Relaxed structures: I4/mmm WSi2(110) on I4/m Ga2Te5(100)

6 cells of WSi2(110) on 2 of Ga2Te5(100), with [3-3-1] along [010]; the film is strained by +2.4% and +1.4% in the plane and −0.4% along its normal. The learned potential PET-MAD placed the film on the substrate, for up to three pairs of terminations. DFT then relaxed up to 6 Å on each side of the interface, with the rest of the substrate held and the rest of the film rigid, and the same atoms of each slab alone.

The interface (24 Ga, 72 Si, 60 Te and 36 W atoms), relaxed in r2SCAN+rVV10:
192
Lattice="0 8.0161 0 -13.7225 0 0 0 0 50.4" pbc="T T F"
Te -6.863 6.47 6.842
Te -0.002 6.47 6.842
Te -10.294 1.285 6.924
Te -3.433 1.285 6.924
Ga -12.055 7.83 8.249
Ga -5.193 7.83 8.249
Ga -8.532 7.83 8.25
Ga -1.67 7.83 8.25
Te -10.29 3.82 8.527
Te -3.429 3.82 8.527
Te -6.862 1.382 9.636
Te -0.001 1.382 9.636
Te -10.294 6.614 9.847
Te -3.432 6.614 9.847
Te -6.862 5.334 10.798
Te -0.001 5.334 10.798
Te -10.293 2.45 10.939
Te -3.432 2.45 10.939
Te -6.861 0 12.286
Te 0 0 12.286
Ga -12.007 4.008 12.286
Ga -8.577 4.008 12.286
Ga -5.146 4.008 12.286
Ga -1.715 4.008 12.286
Te -10.292 5.493 13.649
Te -3.431 5.493 13.649
Te -6.861 2.644 13.771
Te 0 2.644 13.771
Te -10.292 1.364 14.809
Te -3.431 1.364 14.809
Te -6.861 6.531 14.93
Te 0 6.531 14.93
Ga -12.007 0 16.294
Ga -8.577 0 16.294
Ga -5.146 0 16.294
Ga -1.715 0 16.294
Te -10.292 4.008 16.294
Te -3.431 4.008 16.294
Te -6.861 1.485 17.657
Te 0 1.485 17.657
Te -10.292 6.652 17.779
Te -3.431 6.652 17.779
Te -6.861 5.372 18.817
Te 0 5.372 18.817
Te -10.292 2.523 18.938
Te -3.431 2.523 18.938
Te -6.861 0 20.302
Te 0 0 20.302
Ga -12.007 4.008 20.302
Ga -8.577 4.008 20.302
Ga -5.146 4.008 20.302
Ga -1.715 4.008 20.302
Te -10.292 5.493 21.665
Te -3.431 5.493 21.665
Te -6.861 2.644 21.787
Te 0 2.644 21.787
Te -10.292 1.364 22.825
Te -3.431 1.364 22.825
Te -6.861 6.531 22.946
Te 0 6.531 22.946
Ga -12.007 0 24.31
Ga -8.577 0 24.31
Ga -5.146 0 24.31
Ga -1.715 0 24.31
Te -10.292 4.008 24.31
Te -3.431 4.008 24.31
Te -6.84 1.571 25.579
Te -13.717 1.352 25.725
Te -10.275 6.643 25.787
Te -3.458 6.606 25.788
Te -3.252 2.18 26.85
Te -10.434 2.674 26.901
Te -6.617 5.028 27.426
Te -0.376 5.414 27.539
Ga -5.666 2.557 27.971
Ga -12.052 4.141 28.43
Ga -8.736 3.887 28.506
Ga -1.434 3.275 28.551
Te -7.754 1.653 29.6
Te -13.003 1.902 29.602
Te -10.255 5.761 29.599
Te -5.757 6.666 29.701
Te -3.7 3.437 30.057
Te -2.05 7.561 30.195
Si -10.363 0.571 32.272
Si -5.758 0.624 32.309
Si -1.058 0.643 32.343
W -3.434 1.915 32.347
Si -10.266 3.296 32.311
Si -5.774 3.331 32.325
Si -1.101 3.369 32.286
Si -12.643 4.602 32.294
Si -8.072 4.567 32.316
Si -3.409 4.691 32.299
W -5.8 5.991 32.32
Si -12.531 7.299 32.297
Si -8.06 7.335 32.342
Si -3.534 7.294 32.338
W -12.584 1.948 32.358
W -7.998 1.95 32.353
W -10.297 5.92 32.377
W -1.131 5.958 32.409
Si -9.154 1.268 34.542
Si -4.572 1.292 34.527
Si -11.436 2.595 34.547
Si -6.878 2.598 34.545
Si -2.3 2.596 34.505
W -4.583 3.965 34.533
Si -11.44 5.267 34.543
Si -6.879 5.29 34.542
Si -2.253 5.279 34.549
Si -13.719 6.592 34.535
W -2.289 7.946 34.525
Si -13.697 1.276 34.56
W -13.709 3.914 34.596
W -9.154 3.932 34.591
Si -9.167 6.604 34.556
Si -4.606 6.603 34.557
W -11.429 7.942 34.574
W -6.87 7.952 34.577
Si -10.301 0.592 36.816
Si -5.733 0.597 36.809
Si -1.162 0.587 36.803
W -12.579 1.925 36.82
W -8.006 1.935 36.814
W -3.437 1.936 36.796
Si -10.29 3.271 36.818
Si -5.711 3.285 36.805
Si -1.14 3.267 36.806
Si -12.589 4.595 36.817
Si -8.018 4.601 36.814
Si -3.447 4.6 36.807
W -10.295 5.943 36.819
W -5.721 5.941 36.81
W -1.151 5.945 36.804
Si -12.575 7.277 36.81
Si -8.001 7.286 36.816
Si -3.422 7.289 36.802
Si -13.712 1.272 39.061
Si -9.137 1.272 39.061
Si -4.563 1.272 39.061
Si -11.45 2.589 39.061
Si -6.876 2.589 39.061
Si -2.302 2.589 39.061
W -9.152 3.937 39.06
W -4.578 3.937 39.06
W -0.004 3.937 39.06
Si -11.425 5.28 39.061
Si -6.85 5.28 39.061
Si -2.276 5.28 39.061
Si -9.163 6.597 39.061
Si -4.589 6.597 39.061
Si -0.015 6.597 39.061
W -11.439 7.945 39.06
W -6.865 7.945 39.06
W -2.291 7.945 39.06
Si -10.301 0.592 41.322
Si -5.727 0.592 41.322
Si -1.153 0.592 41.322
W -12.582 1.934 41.257
W -8.008 1.934 41.257
W -3.434 1.934 41.257
Si -10.29 3.273 41.324
Si -5.715 3.273 41.324
Si -1.141 3.273 41.324
Si -12.588 4.6 41.322
Si -8.014 4.6 41.322
Si -3.44 4.6 41.322
W -10.295 5.942 41.257
W -5.721 5.942 41.257
W -1.147 5.942 41.257
Si -12.577 7.281 41.324
Si -8.002 7.281 41.324
Si -3.428 7.281 41.324
W -9.149 3.936 43.433
W -4.575 3.936 43.433
W 0 3.936 43.433
W -11.436 7.944 43.433
W -6.862 7.944 43.433
W -2.288 7.944 43.433
Si -13.701 1.284 43.577
Si -9.127 1.284 43.577
Si -4.553 1.284 43.577
Si -11.466 2.581 43.574
Si -6.892 2.581 43.574
Si -2.317 2.581 43.574
Si -11.414 5.292 43.577
Si -6.84 5.292 43.577
Si -2.265 5.292 43.577
Si -9.179 6.589 43.574
Si -4.605 6.589 43.574
Si -0.03 6.589 43.574

The strained slab of I4/mmm WSi2(110) alone (72 Si and 36 W atoms), relaxed in r2SCAN+rVV10:
108
Lattice="0 8.0161 0 -13.7225 0 0 0 0 25.6" pbc="T T F"
Si -10.333 0.495 7.127
Si -5.759 0.495 7.127
Si -1.185 0.495 7.127
Si -10.249 3.276 7.128
Si -5.674 3.276 7.128
Si -1.1 3.276 7.128
Si -12.62 4.503 7.127
Si -8.046 4.503 7.127
Si -3.472 4.503 7.127
Si -12.536 7.284 7.128
Si -7.961 7.285 7.128
Si -3.387 7.285 7.128
W -12.578 1.886 7.271
W -8.004 1.886 7.271
W -3.429 1.886 7.271
W -10.291 5.894 7.271
W -5.716 5.894 7.271
W -1.142 5.894 7.271
Si -13.711 1.228 9.389
Si -9.137 1.228 9.389
Si -4.562 1.228 9.389
Si -11.444 2.543 9.388
Si -6.87 2.543 9.388
Si -2.296 2.543 9.388
W -13.721 3.89 9.439
W -9.147 3.89 9.439
W -4.573 3.89 9.439
Si -11.424 5.236 9.389
Si -6.85 5.236 9.389
Si -2.276 5.236 9.389
Si -9.157 6.551 9.388
Si -4.583 6.551 9.388
Si -0.009 6.551 9.389
W -11.434 7.898 9.438
W -6.86 7.898 9.439
W -2.285 7.898 9.438
Si -10.295 0.546 11.665
Si -5.721 0.546 11.665
Si -1.147 0.546 11.665
W -12.577 1.886 11.671
W -8.003 1.886 11.67
W -3.429 1.886 11.67
Si -10.285 3.226 11.665
Si -5.711 3.226 11.665
Si -1.136 3.226 11.665
Si -12.582 4.554 11.665
Si -8.008 4.554 11.665
Si -3.434 4.554 11.665
W -10.29 5.894 11.67
W -5.716 5.894 11.671
W -1.142 5.894 11.671
Si -12.572 7.234 11.665
Si -7.998 7.234 11.665
Si -3.423 7.234 11.665
Si -13.707 1.227 13.919
Si -9.132 1.227 13.919
Si -4.558 1.227 13.919
Si -11.445 2.544 13.918
Si -6.871 2.544 13.918
Si -2.297 2.544 13.918
W -9.147 3.891 13.918
W -4.573 3.891 13.918
W 0.001 3.891 13.918
Si -11.419 5.235 13.919
Si -6.845 5.235 13.919
Si -2.271 5.235 13.919
Si -9.158 6.552 13.918
Si -4.584 6.552 13.918
Si -0.01 6.552 13.918
W -11.434 7.899 13.918
W -6.86 7.899 13.918
W -2.286 7.899 13.918
W -12.577 1.889 16.114
W -8.003 1.889 16.114
W -3.429 1.889 16.114
W -10.29 5.897 16.114
W -5.716 5.897 16.114
W -1.142 5.897 16.114
Si -10.296 0.546 16.179
Si -5.722 0.546 16.179
Si -1.147 0.546 16.179
Si -10.285 3.227 16.181
Si -5.71 3.227 16.181
Si -1.136 3.227 16.181
Si -12.583 4.554 16.179
Si -8.009 4.554 16.179
Si -3.435 4.554 16.179
Si -12.572 7.235 16.181
Si -7.998 7.235 16.181
Si -3.423 7.235 16.181
W -13.718 3.891 18.291
W -9.144 3.891 18.291
W -4.57 3.891 18.291
W -11.431 7.899 18.291
W -6.857 7.899 18.291
W -2.283 7.899 18.291
Si -13.696 1.238 18.434
Si -9.122 1.238 18.434
Si -4.548 1.238 18.434
Si -11.461 2.535 18.431
Si -6.887 2.535 18.431
Si -2.312 2.535 18.431
Si -11.409 5.246 18.434
Si -6.835 5.246 18.434
Si -2.26 5.246 18.434
Si -9.174 6.543 18.431
Si -4.6 6.543 18.431
Si -0.025 6.543 18.431
